Relaxed point defects in Cu6Zn3Sn3Se4S8 (Cm)

Each is one defect in a periodic cell, named by the atoms that it adds and removes. Nearby atoms may have rearranged, and its site needn't be the most stable one. Unless it was free, the lattice is the bulk crystal's, which may come from another functional.

One Sn vacancy (Cu24S32Se16Sn11Zn12, charge -4), relaxed in r2SCAN:
95
Lattice="7.7995 -7.7428 -0.0052 7.7995 7.7428 -0.0052 3.8983 0 16.5707" pbc="T T T"
Cu 7.805 -6 0.049
Cu 11.706 -2.046 0.009
Cu 7.802 -1.83 0.009
Cu 7.804 1.832 0.014
Cu 11.71 2.048 0.006
Cu 7.798 5.997 0.038
Cu 3.908 -1.92 0.11
Cu 3.923 1.916 0.112
Se 7.889 -3.879 1.296
Se 11.772 0 1.322
Se 7.89 3.882 1.297
S 11.648 -3.878 1.369
S 7.734 -0.001 1.381
S 15.64 -0.005 1.408
S 11.645 3.878 1.37
Se 3.767 -0.001 1.461
Zn 5.733 -0.005 2.692
Zn 13.862 -0.002 2.716
Sn 5.836 -3.871 2.794
Sn 9.717 -0.005 2.814
Sn 5.837 3.867 2.794
Zn 9.807 -4.038 2.914
Zn 9.807 4.029 2.914
S 9.761 -5.859 4.178
S 9.745 -2.014 4.224
S 5.869 -1.886 4.235
S 13.632 -1.885 4.231
S 5.865 1.878 4.232
S 13.632 1.88 4.229
S 9.743 2 4.225
S 9.763 5.841 4.186
Cu 7.857 -5.795 5.292
Cu 3.865 -1.938 5.317
Cu 3.858 1.954 5.314
Cu 7.855 5.805 5.293
Cu 7.806 -1.956 5.424
Cu 11.691 -1.952 5.417
Cu 7.802 1.964 5.421
Cu 11.69 1.959 5.416
Se 3.814 0.004 6.81
Se 15.67 0.003 6.808
Se 7.694 -3.906 6.876
Se 11.79 -3.897 6.89
Se 7.87 0.003 6.884
Se 11.604 0.002 6.87
Se 7.692 3.909 6.875
Se 11.791 3.903 6.889
Sn 9.734 -3.87 8.388
Sn 5.799 -0.007 8.391
Sn 13.669 -0.006 8.38
Zn 17.549 -0.004 8.388
Sn 9.733 3.863 8.387
Zn 13.651 -3.878 8.482
Zn 9.745 -0.003 8.467
Zn 13.65 3.866 8.481
S 9.748 -5.872 9.854
S 5.852 -1.98 9.895
S 13.644 -1.979 9.888
S 9.742 -1.881 9.884
S 9.742 1.874 9.886
S 5.851 1.968 9.894
S 13.644 1.968 9.886
S 9.751 5.867 9.853
Cu 11.686 -5.709 11.082
Cu 11.688 -2.037 11.09
Cu 7.796 -1.819 11.108
Cu 15.604 -1.817 11.074
Cu 7.793 1.822 11.105
Cu 15.599 1.825 11.075
Cu 11.691 2.037 11.087
Cu 11.685 5.713 11.087
Se 7.876 -3.875 12.407
S 11.619 -3.873 12.45
Se 11.766 0.001 12.431
Se 7.876 3.878 12.406
S 11.62 3.872 12.447
Se 3.986 0.002 12.45
S 7.729 0.002 12.501
S 15.545 0.003 12.466
Zn 9.798 -3.864 13.949
Sn 13.607 -3.908 13.925
Sn 17.52 -0.001 13.95
Zn 9.798 3.86 13.947
Sn 13.606 3.907 13.926
Zn 5.907 0.002 14.028
Sn 9.708 -0.002 13.969
Zn 13.707 0 13.952
S 9.76 -5.74 15.357
S 9.743 -1.997 15.376
S 5.869 -1.89 15.417
S 13.656 -1.889 15.351
S 5.87 1.893 15.417
S 13.657 1.89 15.352
S 9.749 1.996 15.376
S 9.755 5.737 15.356

One Sn vacancy (Cu24S32Se16Sn11Zn12, charge -2, atomic moments summing to 1.6 μB), relaxed in r2SCAN:
95
Lattice="7.7995 -7.7428 -0.0052 7.7995 7.7428 -0.0052 3.8983 0 16.5707" pbc="T T T"
Se 7.885 -3.859 1.3
Se 3.972 0.004 1.312
Se 11.783 0.003 1.307
Se 7.888 3.864 1.301
S 11.638 -3.872 1.371
S 7.758 0.006 1.381
S 15.534 0.002 1.386
S 11.64 3.876 1.37
Sn 5.833 -3.883 2.821
Sn 1.925 -0.002 2.842
Zn 5.905 0.002 2.841
Sn 9.744 -0.001 2.836
Sn 5.835 3.885 2.82
Zn 9.8 -3.869 2.854
Zn 13.691 0 2.883
Zn 9.802 3.868 2.854
S 9.737 -5.753 4.275
S 9.772 -1.986 4.281
S 5.854 -1.88 4.26
S 13.646 -1.896 4.28
S 5.854 1.882 4.261
S 13.649 1.899 4.28
S 9.775 1.985 4.282
S 9.738 5.752 4.275
Cu 7.816 -5.904 5.521
Cu 3.904 -1.929 5.458
Cu 7.808 -1.927 5.456
Cu 11.694 -1.815 5.538
Cu 11.694 1.826 5.536
Cu 3.902 1.929 5.453
Cu 7.811 1.926 5.453
Cu 7.814 5.912 5.518
Se 7.693 -3.87 6.879
Se 11.787 -3.871 6.882
Se 3.771 0.001 6.9
Se 7.932 0.001 6.915
Se 7.697 3.872 6.871
Se 11.785 3.872 6.886
Se 11.851 0.004 6.993
Se 15.476 0.003 6.957
Sn 9.734 -3.871 8.39
Sn 5.841 -0.009 8.404
Zn 9.965 -0.004 8.415
Zn 17.357 -0.001 8.394
Sn 9.734 3.87 8.39
Zn 13.655 -3.762 8.55
Zn 13.648 3.739 8.567
S 13.639 -1.933 9.818
S 13.637 1.892 9.801
S 9.752 -5.851 9.852
S 5.849 -1.987 9.854
S 9.75 -1.899 9.864
S 9.748 1.895 9.859
S 5.849 1.974 9.852
S 9.751 5.849 9.853
Cu 11.761 -2.082 10.992
Cu 15.532 -1.838 10.977
Cu 15.533 1.834 10.961
Cu 11.758 2.076 10.977
Cu 11.695 -5.702 11.061
Cu 7.793 -1.832 11.065
Cu 7.791 1.831 11.065
Cu 11.694 5.699 11.061
Se 11.766 0.003 12.346
Se 7.885 -3.886 12.394
S 11.627 -3.869 12.447
Se 3.973 0 12.407
S 15.544 0.004 12.398
Se 7.884 3.887 12.391
S 11.63 3.865 12.446
S 7.741 0.001 12.451
Zn 9.8 -3.866 13.932
Sn 13.616 -3.864 13.865
Zn 5.909 0.003 13.929
Sn 9.744 -0.001 13.867
Zn 13.7 0.006 13.859
Sn 17.49 -0.002 13.868
Zn 9.808 3.873 13.929
Sn 13.617 3.873 13.863
S 9.755 -5.76 15.349
S 5.851 -1.884 15.346
S 13.657 -1.87 15.318
S 5.851 1.893 15.342
S 13.654 1.88 15.318
S 9.75 1.981 15.347
S 9.754 -1.977 15.353
S 9.755 5.759 15.353
Cu 15.592 -2.05 16.548
Cu 11.711 -1.805 16.543
Cu 11.703 1.815 16.541
Cu 15.593 2.053 16.546
Cu 11.701 -5.924 16.561
Cu 7.796 -2.047 16.553
Cu 7.797 2.051 16.555
Cu 11.701 5.924 16.562

One Sn vacancy (Cu24S32Se16Sn11Zn12, charge -3, atomic moments summing to 0.8 μB), loosely relaxed in r2SCAN:
95
Lattice="7.7995 -7.7428 -0.0052 7.7995 7.7428 -0.0052 3.8983 0 16.5707" pbc="T T T"
Cu 7.802 -5.925 -0.005
Cu 7.804 5.927 -0.003
Se 7.891 -3.857 1.297
Se 3.972 0.004 1.319
Se 11.783 0.003 1.312
Se 7.892 3.862 1.299
S 11.636 -3.872 1.366
S 7.759 0.004 1.385
S 15.534 0.002 1.394
S 11.635 3.873 1.367
Sn 5.834 -3.887 2.82
Zn 5.905 0.001 2.847
Sn 9.746 -0.003 2.846
Sn 5.834 3.886 2.82
Zn 9.801 -3.871 2.851
Sn 1.926 -0.003 2.853
Zn 13.691 0.002 2.891
Zn 9.802 3.865 2.855
S 9.744 -5.747 4.272
S 9.767 -1.994 4.278
S 5.856 -1.881 4.261
S 13.649 -1.897 4.281
S 5.855 1.882 4.265
S 13.647 1.9 4.285
S 9.769 1.989 4.28
S 9.744 5.744 4.274
Cu 7.815 -5.917 5.516
Cu 3.905 -1.928 5.464
Cu 7.809 -1.927 5.464
Cu 11.694 -1.815 5.521
Cu 11.69 1.812 5.533
Cu 3.902 1.931 5.465
Cu 7.81 1.926 5.466
Cu 7.814 5.913 5.507
Se 7.698 -3.876 6.875
Se 11.784 -3.865 6.883
Se 3.774 0 6.909
Se 7.936 -0.001 6.926
Se 7.697 3.877 6.876
Se 11.784 3.867 6.883
Se 11.856 -0.004 6.983
Se 15.463 -0.004 6.953
Sn 9.734 -3.868 8.389
Sn 5.844 -0.004 8.411
Zn 9.988 -0.002 8.416
Zn 17.338 0 8.385
Sn 9.735 3.872 8.389
Zn 13.649 -3.729 8.563
Zn 13.652 3.722 8.565
S 9.748 -5.85 9.849
S 13.632 -1.885 9.787
S 13.639 1.872 9.782
S 5.85 -1.995 9.851
S 9.755 -1.898 9.866
S 9.755 1.898 9.862
S 5.852 1.985 9.851
S 9.746 5.851 9.854
Cu 11.769 -2.069 10.987
Cu 15.521 -1.813 10.961
Cu 15.526 1.83 10.961
Cu 11.773 2.084 10.974
Cu 11.695 -5.685 11.053
Cu 7.795 -1.837 11.063
Cu 7.797 1.847 11.064
Cu 11.692 5.693 11.058
Se 11.767 0.009 12.336
Se 7.887 -3.891 12.401
Se 3.968 0.003 12.404
S 7.743 0.003 12.449
S 15.543 0.005 12.389
Se 7.889 3.9 12.401
S 11.622 -3.86 12.456
S 11.624 3.863 12.454
Zn 13.701 0 13.849
Zn 9.802 -3.877 13.936
Sn 13.615 -3.875 13.86
Zn 5.907 -0.001 13.916
Sn 9.75 -0.007 13.866
Sn 17.483 -0.007 13.868
Zn 9.802 3.861 13.935
Sn 13.614 3.874 13.862
S 5.85 -1.879 15.347
S 13.657 -1.874 15.314
S 5.849 1.879 15.347
S 13.654 1.874 15.315
S 9.755 -5.766 15.359
S 9.751 -1.986 15.358
S 9.75 1.974 15.357
S 9.757 5.753 15.358
Cu 15.59 -2.046 16.548
Cu 11.712 -1.802 16.54
Cu 11.706 1.812 16.542
Cu 15.59 2.053 16.544
Cu 7.794 -2.045 16.559
Cu 7.795 2.051 16.554

One Sn vacancy (Cu24S32Se16Sn11Zn12, charge -1, atomic moments summing to 0.8 μB), loosely relaxed in r2SCAN:
95
Lattice="7.7995 -7.7428 -0.0052 7.7995 7.7428 -0.0052 3.8983 0 16.5707" pbc="T T T"
Se 7.887 -3.858 1.302
Se 3.971 0.004 1.314
Se 11.782 0.002 1.303
Se 7.892 3.861 1.303
S 11.637 -3.876 1.373
S 7.759 0.006 1.382
S 15.538 0.002 1.381
S 11.638 3.878 1.372
Sn 5.834 -3.878 2.816
Sn 1.924 -0.001 2.837
Zn 5.905 0.002 2.839
Sn 9.745 -0.001 2.831
Sn 5.832 3.878 2.819
Zn 9.799 -3.869 2.858
Zn 13.693 -0.001 2.87
Zn 9.802 3.867 2.86
S 9.733 -5.755 4.28
S 9.776 -1.983 4.287
S 5.854 -1.877 4.265
S 13.644 -1.898 4.273
S 5.853 1.878 4.267
S 13.647 1.899 4.273
S 9.777 1.984 4.29
S 9.733 5.755 4.281
Cu 7.811 -5.916 5.52
Cu 3.902 -1.925 5.455
Cu 7.809 -1.924 5.455
Cu 11.696 -1.807 5.538
Cu 11.696 1.813 5.536
Cu 3.899 1.926 5.452
Cu 7.81 1.923 5.454
Cu 7.807 5.919 5.515
Se 7.697 -3.871 6.877
Se 11.783 -3.868 6.883
Se 3.762 0.002 6.901
Se 7.942 0.001 6.918
Se 7.702 3.874 6.872
Se 11.781 3.871 6.884
Se 11.873 0 6.999
Se 15.457 -0.001 6.962
Sn 9.737 -3.867 8.38
Sn 5.843 -0.009 8.404
Zn 9.974 -0.001 8.422
Zn 17.349 0.002 8.4
Sn 9.733 3.87 8.38
Zn 13.655 -3.765 8.542
Zn 13.647 3.742 8.557
S 9.736 -5.849 9.85
S 13.642 -1.928 9.806
S 13.642 1.879 9.77
S 9.744 5.851 9.848
S 5.849 -1.987 9.854
S 9.759 -1.895 9.863
S 9.765 1.897 9.86
S 5.848 1.977 9.854
Cu 11.773 -2.08 10.992
Cu 15.528 -1.844 10.984
Cu 15.519 1.839 10.973
Cu 11.781 2.072 10.978
Cu 11.686 -5.71 11.059
Cu 7.796 -1.832 11.063
Cu 7.798 1.83 11.06
Cu 11.69 5.705 11.059
Se 11.771 0.003 12.347
Se 7.886 -3.878 12.399
S 11.628 -3.871 12.443
Se 3.969 0 12.41
S 7.742 0.002 12.447
S 15.541 0.001 12.402
Se 7.884 3.884 12.39
S 11.631 3.87 12.444
Zn 9.803 -3.865 13.936
Sn 13.611 -3.865 13.872
Zn 5.91 0.003 13.93
Sn 9.738 -0.001 13.875
Zn 13.698 0.006 13.869
Sn 17.493 0 13.876
Zn 9.811 3.875 13.931
Sn 13.614 3.875 13.871
S 9.754 -5.759 15.349
S 5.85 -1.884 15.345
S 13.657 -1.874 15.321
S 5.851 1.896 15.34
S 13.653 1.884 15.321
S 9.749 1.982 15.346
S 9.753 -1.975 15.355
S 9.754 5.76 15.353
Cu 15.592 -2.055 16.549
Cu 11.71 -1.807 16.544
Cu 11.701 1.813 16.54
Cu 15.593 2.054 16.548
Cu 11.702 -5.924 16.559
Cu 7.795 -2.046 16.554
Cu 7.796 2.048 16.554
Cu 11.701 5.92 16.562

One interstitial S atom (Cu24S33Se16Sn12Zn12, charge -2), loosely relaxed in r2SCAN:
97
Lattice="7.7995 -7.7428 -0.0052 7.7995 7.7428 -0.0052 3.8983 0 16.5707" pbc="T T T"
Cu 7.697 -5.913 0.027
Cu 3.9 -2.067 0.021
Cu 7.851 -1.86 0.026
Cu 7.85 1.839 0.034
Cu 3.901 2.075 0.023
Cu 7.692 5.902 0.019
Se 7.873 -3.893 1.346
Se 3.992 0.002 1.295
S 7.745 -0.014 1.349
Se 11.784 0.004 1.277
Se 7.875 3.879 1.345
S 11.633 -3.838 1.375
S 15.501 -0.007 1.36
S 11.633 3.843 1.372
Sn 5.808 -3.888 2.818
Zn 9.808 -3.894 2.848
Sn 1.92 -0.005 2.784
Zn 5.919 -0.004 2.815
Sn 9.729 -0.002 2.786
Zn 13.676 0 2.822
Sn 5.806 3.884 2.822
Zn 9.81 3.89 2.846
S 9.769 -5.778 4.247
S 9.778 -2 4.215
S 5.862 -1.887 4.212
S 13.654 -1.861 4.248
S 5.859 1.882 4.212
S 13.653 1.858 4.247
S 9.778 1.997 4.216
S 9.769 5.771 4.248
Cu 7.818 -1.993 5.349
Cu 7.815 -5.811 5.411
Cu 3.932 -1.856 5.408
Cu 11.699 -1.87 5.417
Cu 3.928 1.845 5.403
Cu 11.699 1.856 5.409
Cu 7.818 1.996 5.351
Cu 7.815 5.806 5.417
Se 7.838 -0.001 6.636
Se 11.827 -3.887 6.707
Se 11.827 3.87 6.701
Se 7.76 -3.894 6.854
Se 3.894 -0.005 6.933
Se 11.536 -0.005 6.933
Se 15.674 -0.001 6.866
Se 7.759 3.891 6.864
Sn 9.859 -4.061 8.319
Sn 9.863 4.055 8.328
Zn 13.625 -3.753 8.373
Zn 1.993 0 8.441
Sn 13.619 0.001 8.39
Zn 13.624 3.747 8.355
Sn 6.011 -0.002 8.524
Zn 9.557 0.015 8.48
S 5.629 -2.226 9.767
S 9.935 -2.194 9.768
S 5.625 2.215 9.777
S 9.916 2.196 9.788
S 9.722 -5.942 9.888
S 13.666 -1.943 9.865
S 13.661 1.946 9.861
S 9.727 5.946 9.892
S 7.886 -0.007 10.087
Cu 7.788 -2.139 10.701
Cu 7.757 2.11 10.76
Cu 11.628 -5.706 11.135
Cu 11.749 -2.075 11.114
Cu 15.59 -1.819 11.091
Cu 15.582 1.842 11.093
Cu 11.745 2.08 11.112
Cu 11.635 5.7 11.135
Se 7.875 -3.823 12.375
Se 11.681 0.001 12.429
Se 7.872 3.849 12.389
S 11.639 -3.878 12.512
Se 4.038 -0.002 12.484
S 15.512 0.009 12.461
S 11.64 3.874 12.515
S 7.693 0.028 12.971
Sn 13.633 -3.905 13.914
Zn 9.789 -3.839 13.934
Zn 13.646 0.001 13.908
Sn 17.512 -0.003 13.875
Zn 9.794 3.837 13.937
Sn 13.636 3.901 13.922
Sn 9.709 0.001 14.1
Zn 5.85 0 14.235
S 9.715 -5.752 15.325
S 13.644 -1.884 15.331
S 13.641 1.87 15.341
S 9.711 5.748 15.326
S 9.785 -2.054 15.454
S 5.789 -1.951 15.507
S 5.793 1.96 15.502
S 9.788 2.053 15.456
Cu 15.571 -2.035 16.544
Cu 15.576 2.046 16.535

One interstitial S atom (Cu24S33Se16Sn12Zn12, charge -1, atomic moments summing to 0.8 μB), loosely relaxed in r2SCAN:
97
Lattice="7.7995 -7.7428 -0.0052 7.7995 7.7428 -0.0052 3.8983 0 16.5707" pbc="T T T"
Cu 7.711 -5.91 0.023
Cu 3.907 -2.065 0.02
Cu 7.859 -1.846 0.024
Cu 7.868 1.847 0.031
Cu 3.908 2.073 0.023
Cu 7.716 5.912 0.017
Se 7.872 -3.885 1.336
Se 3.983 0.002 1.298
Se 11.779 0.002 1.275
Se 7.875 3.888 1.338
S 11.639 -3.84 1.371
S 7.764 -0.001 1.359
S 15.522 -0.001 1.371
S 11.636 3.847 1.369
Sn 5.81 -3.891 2.81
Zn 9.807 -3.894 2.832
Sn 1.927 -0.004 2.797
Zn 5.919 -0.004 2.817
Sn 9.741 -0.003 2.791
Zn 13.679 -0.002 2.824
Sn 5.813 3.886 2.813
Zn 9.808 3.889 2.833
S 9.759 -5.773 4.242
S 9.773 -2 4.21
S 5.849 -1.893 4.212
S 13.648 -1.866 4.247
S 5.847 1.886 4.21
S 13.645 1.863 4.246
S 9.769 1.993 4.208
S 9.761 5.768 4.246
Cu 7.81 -1.995 5.339
Cu 7.808 1.996 5.342
Cu 7.807 -5.811 5.412
Cu 3.922 -1.867 5.415
Cu 11.695 -1.878 5.416
Cu 3.918 1.864 5.413
Cu 11.69 1.875 5.414
Cu 7.808 5.808 5.418
Se 7.83 -0.001 6.616
Se 11.804 -3.88 6.749
Se 11.794 3.873 6.748
Se 7.74 -3.89 6.854
Se 3.868 -0.001 6.923
Se 11.55 -0.002 6.918
Se 15.667 -0.001 6.868
Se 7.736 3.886 6.86
Sn 9.82 -4.044 8.329
Sn 9.814 4.03 8.337
Zn 13.619 -3.768 8.395
Zn 9.576 -0.001 8.428
Sn 13.62 -0.004 8.393
Zn 17.575 -0.004 8.435
Zn 13.618 3.753 8.382
Sn 5.982 -0.006 8.469
S 5.634 -2.196 9.784
S 9.931 -2.169 9.792
S 5.648 2.179 9.799
S 9.926 2.156 9.802
S 9.729 -5.934 9.886
S 13.663 -1.947 9.869
S 13.663 1.942 9.867
S 9.73 5.927 9.886
S 7.881 -0.014 10.021
Cu 7.764 -2.092 10.761
Cu 7.765 2.053 10.809
Cu 11.634 -5.709 11.137
Cu 11.754 -2.071 11.126
Cu 15.592 -1.822 11.087
Cu 15.59 1.828 11.088
Cu 11.757 2.069 11.127
Cu 11.634 5.707 11.14
Se 7.873 -3.85 12.398
Se 11.694 -0.002 12.433
Se 7.872 3.862 12.401
S 11.642 -3.879 12.509
Se 4.032 0 12.481
S 15.525 0.002 12.459
S 11.64 3.876 12.51
S 7.712 0.048 12.92
Sn 13.623 -3.905 13.922
Zn 9.803 -3.838 13.943
Zn 13.661 -0.001 13.902
Sn 17.516 -0.002 13.88
Zn 9.802 3.836 13.948
Sn 13.623 3.903 13.918
Sn 9.729 0.007 14.092
Zn 5.861 0.003 14.201
S 9.723 -5.752 15.329
S 13.654 -1.885 15.327
S 13.656 1.887 15.324
S 9.724 5.751 15.331
S 9.789 -2.04 15.448
S 5.809 -1.948 15.479
S 5.806 1.95 15.49
S 9.796 2.045 15.46
Cu 15.582 -2.041 16.54
Cu 15.583 2.049 16.536

One interstitial Se atom (Cu24S32Se17Sn12Zn12, charge -2), loosely relaxed in r2SCAN:
97
Lattice="7.7995 -7.7428 -0.0052 7.7995 7.7428 -0.0052 3.8983 0 16.5707" pbc="T T T"
Cu 7.717 -5.896 0.019
Cu 3.905 -2.097 0.026
Cu 7.896 -1.862 0.038
Cu 3.926 2.129 0.011
Cu 7.981 1.894 0.115
Se 4.001 0.008 1.25
S 7.754 -0.004 1.346
Se 11.794 0.004 1.265
S 15.532 -0.003 1.342
Se 7.912 -3.895 1.368
S 11.659 -3.819 1.406
S 11.656 3.833 1.403
Se 7.946 3.953 1.374
Sn 5.843 -3.866 2.831
Sn 1.944 -0.012 2.757
Zn 5.907 -0.004 2.805
Sn 9.733 -0.007 2.765
Zn 13.701 -0.013 2.797
Sn 5.858 3.868 2.819
Zn 9.834 -3.887 2.886
Zn 9.841 3.887 2.899
S 9.798 -5.806 4.23
S 9.721 -1.967 4.226
S 5.86 -1.86 4.243
S 13.666 -1.864 4.232
S 13.662 1.85 4.221
S 5.868 1.861 4.232
S 9.71 1.954 4.221
S 9.799 5.799 4.253
Cu 11.687 -1.847 5.338
Cu 11.68 1.827 5.325
Cu 7.838 -5.853 5.36
Cu 7.789 -1.92 5.444
Cu 3.941 1.856 5.442
Cu 7.833 5.831 5.389
Cu 3.943 -1.863 5.459
Cu 7.784 1.905 5.462
Se 11.733 -3.826 6.672
Se 11.722 3.801 6.655
Se 7.74 -3.931 6.783
Se 7.734 3.906 6.807
Se 3.879 -0.002 6.944
Se 7.815 -0.015 6.894
Se 11.568 -0.007 6.88
Se 15.698 -0.004 6.863
Zn 13.58 3.557 8.207
Sn 9.786 -3.95 8.319
Zn 13.583 -3.617 8.252
Sn 9.788 3.913 8.334
Sn 13.631 -0.018 8.36
Zn 9.647 -0.017 8.482
Zn 9.799 7.731 8.453
Sn 5.87 -0.024 8.656
S 5.588 -2.471 9.592
S 5.593 2.407 9.63
S 9.758 -2.007 9.795
S 13.605 1.882 9.842
S 9.743 1.963 9.809
S 9.721 -5.875 9.858
S 13.615 -1.911 9.852
S 9.712 5.857 9.859
Cu 7.631 -2.303 10.613
Cu 7.636 2.242 10.637
Se 7.069 -0.054 10.935
Cu 15.563 1.848 11.027
Cu 11.669 5.613 11.031
Cu 11.665 -5.678 11.059
Cu 11.664 -2.045 11.079
Cu 15.568 -1.795 11.059
Cu 11.647 1.992 11.085
Se 4.199 -0.028 12.338
Se 7.883 -3.859 12.397
S 15.58 0.031 12.423
Se 7.877 3.913 12.382
S 11.626 -3.87 12.478
Se 11.782 -0.025 12.473
S 11.609 3.826 12.472
S 7.969 0.5 13.274
Sn 17.643 -0.012 13.775
Zn 9.817 -3.888 13.942
Sn 13.624 -3.891 13.895
Zn 13.778 -0.007 13.899
Sn 13.606 3.868 13.875
Zn 9.793 3.827 13.961
Zn 5.942 0.007 14.149
Sn 9.982 0.007 14.318
S 9.751 -5.793 15.306
S 13.681 -1.883 15.331
S 13.699 1.881 15.33
S 9.748 5.772 15.3
S 5.845 -1.948 15.413
S 9.815 -2.135 15.495
S 5.795 1.978 15.485
S 9.904 2.145 15.588
Cu 15.619 -2.042 16.529
Cu 15.631 2.059 16.53
Cu 11.653 5.931 16.527

One interstitial Se atom (Cu24S32Se17Sn12Zn12, charge -1, atomic moments summing to 0.7 μB), loosely relaxed in r2SCAN:
97
Lattice="7.7995 -7.7428 -0.0052 7.7995 7.7428 -0.0052 3.8983 0 16.5707" pbc="T T T"
Cu 7.719 -5.896 0.046
Cu 3.901 -2.059 0.021
Cu 7.831 -1.823 0.01
Cu 7.878 1.872 0.046
Cu 3.909 2.114 0.013
Se 7.882 -3.859 1.335
Se 3.994 0.019 1.272
Se 11.786 0.013 1.276
Se 7.915 3.927 1.315
S 11.654 -3.821 1.384
S 7.743 0.014 1.355
S 15.539 -0.002 1.357
S 11.643 3.859 1.374
Sn 5.824 -3.86 2.821
Zn 9.814 -3.876 2.836
Sn 1.946 -0.012 2.776
Zn 5.906 -0.003 2.822
Sn 9.73 -0.003 2.771
Zn 13.697 -0.01 2.814
Sn 5.849 3.868 2.805
Zn 9.815 3.883 2.842
S 9.787 -5.781 4.211
S 9.729 -1.977 4.216
S 13.661 -1.876 4.233
S 5.87 1.869 4.231
S 13.65 1.864 4.222
S 9.722 1.975 4.206
S 9.778 5.773 4.24
S 5.85 -1.867 4.251
Cu 11.677 1.866 5.347
Cu 7.829 -5.851 5.351
Cu 3.922 -1.884 5.444
Cu 7.794 -1.914 5.423
Cu 11.689 -1.89 5.352
Cu 3.931 1.86 5.417
Cu 7.8 1.912 5.44
Cu 7.819 5.811 5.397
Se 11.784 -3.862 6.718
Se 11.729 3.818 6.735
Se 7.744 -3.92 6.769
Se 15.713 -0.007 6.843
Se 7.721 3.883 6.823
Se 3.898 -0.004 6.914
Se 7.874 -0.012 6.88
Se 11.58 -0.011 6.853
Zn 13.629 3.622 8.244
Sn 9.786 -3.986 8.293
Zn 13.608 -3.727 8.333
Sn 13.644 -0.014 8.329
Zn 2.021 -0.03 8.417
Sn 9.756 3.866 8.366
Zn 9.702 -0.047 8.467
Sn 5.915 0.014 8.635
S 5.67 -2.397 9.682
S 9.757 -5.9 9.839
S 9.825 -2.042 9.759
S 13.647 -1.925 9.822
S 9.755 1.894 9.844
S 13.629 1.902 9.824
S 5.72 2.326 9.812
S 9.747 5.848 9.843
Cu 7.762 -2.516 10.602
Cu 7.738 2.199 10.848
Cu 15.594 -1.729 11.001
Cu 15.591 1.805 10.981
Cu 11.669 -5.69 11.086
Cu 11.718 -2.075 11.055
Cu 11.687 2.009 11.069
Cu 11.669 5.614 11.058
Se 7.127 -0.355 11.225
Se 7.924 -3.973 12.447
Se 4.061 -0.027 12.388
Se 11.803 -0.033 12.395
S 15.536 0.037 12.432
Se 7.888 4.045 12.413
S 11.63 -3.867 12.484
S 11.612 3.825 12.468
S 7.821 0.757 13.072
Sn 17.545 0.008 13.836
Sn 13.615 -3.835 13.91
Zn 13.737 0.018 13.924
Sn 13.608 3.887 13.869
Zn 9.848 -3.887 13.981
Zn 9.801 3.875 13.963
Sn 9.917 0.016 14.116
Zn 5.809 0.085 14.139
S 13.659 1.907 15.333
S 9.753 5.788 15.332
S 9.741 -5.782 15.35
S 9.77 -2.058 15.431
S 5.868 -1.892 15.369
S 13.655 -1.847 15.355
S 5.79 2.01 15.486
S 9.815 2.078 15.475
Cu 15.606 -2.029 16.537
Cu 15.591 2.06 16.538
Cu 11.691 5.941 16.527

One interstitial Zn atom (Cu24S32Se16Sn12Zn13, charge +2), loosely relaxed in r2SCAN:
97
Lattice="7.7995 -7.7428 -0.0052 7.7995 7.7428 -0.0052 3.8983 0 16.5707" pbc="T T T"
Se 7.872 -3.868 1.27
S 11.652 -3.874 1.349
Se 3.976 -0.001 1.282
Se 11.801 0.002 1.27
Se 7.884 3.876 1.283
S 7.719 0.007 1.355
S 15.544 -0.002 1.361
S 11.642 3.871 1.362
Sn 9.733 0.079 2.711
Zn 9.798 -3.969 2.76
Sn 5.831 -3.887 2.773
Sn 1.934 -0.022 2.788
Zn 5.876 0.013 2.822
Zn 13.708 0.015 2.819
Sn 5.839 3.86 2.776
Zn 9.798 3.904 2.817
S 9.74 -1.985 4.134
S 9.745 -5.771 4.242
S 5.794 -1.887 4.233
S 13.682 -1.884 4.232
S 9.743 2.004 4.232
S 5.83 1.888 4.252
S 13.659 1.889 4.251
S 9.742 5.756 4.26
Cu 7.728 -1.912 5.341
Cu 7.806 -5.799 5.426
Cu 11.748 -1.908 5.354
Cu 3.888 1.946 5.427
Cu 7.797 2.006 5.364
Cu 11.694 2.005 5.363
Cu 3.878 -1.925 5.465
Cu 7.807 5.816 5.459
Zn 9.731 -1.797 6.69
Se 7.769 -3.863 6.898
Se 11.714 -3.866 6.912
Se 3.803 0.02 6.88
Se 15.678 0.017 6.886
Se 7.894 0.082 6.9
Se 11.586 0.082 6.882
Se 7.7 3.872 6.88
Se 11.783 3.873 6.888
Sn 9.735 3.877 8.417
Zn 13.671 -3.869 8.49
Sn 5.791 -0.027 8.465
Sn 13.677 -0.027 8.458
Zn 13.632 3.875 8.485
Zn 9.75 7.671 8.484
Sn 9.736 -4.053 8.592
Zn 9.756 0.12 8.62
S 5.861 -2.002 9.899
S 13.643 -2 9.895
S 9.752 -1.92 9.871
S 5.853 1.976 9.882
S 13.664 1.978 9.873
S 9.749 5.824 9.901
S 9.757 -5.994 9.999
S 9.757 1.951 9.961
Cu 11.739 -5.738 11.14
Cu 11.682 -2.041 11.092
Cu 7.814 -1.836 11.091
Cu 15.59 -1.845 11.096
Cu 7.77 1.834 11.124
Cu 15.567 1.809 11.139
Cu 11.743 2.046 11.118
Cu 11.702 5.687 11.094
Se 7.876 -3.874 12.414
Se 3.987 -0.035 12.435
Se 11.775 -0.005 12.405
Se 7.87 3.87 12.423
S 11.641 -3.879 12.455
S 7.743 -0.01 12.459
S 15.533 -0.03 12.477
S 11.647 3.871 12.471
Zn 9.81 -3.883 13.937
Sn 13.614 -3.878 13.913
Sn 9.718 -0.004 13.906
Zn 13.698 -0.01 13.942
Sn 17.517 -0.013 13.911
Zn 9.807 3.865 13.94
Sn 13.618 3.869 13.916
Zn 5.92 -0.016 13.95
S 9.759 -5.762 15.347
S 9.754 -1.993 15.342
S 13.656 1.878 15.349
S 9.752 1.982 15.346
S 5.863 -1.893 15.364
S 13.647 -1.89 15.354
S 5.853 1.875 15.352
S 9.756 5.746 15.355
Cu 11.7 -5.931 16.546
Cu 7.81 -2.057 16.55
Cu 15.598 -2.054 16.535
Cu 11.692 -1.806 16.537
Cu 11.696 1.826 16.539
Cu 7.8 2.051 16.539
Cu 15.607 2.063 16.535
Cu 11.704 5.931 16.54
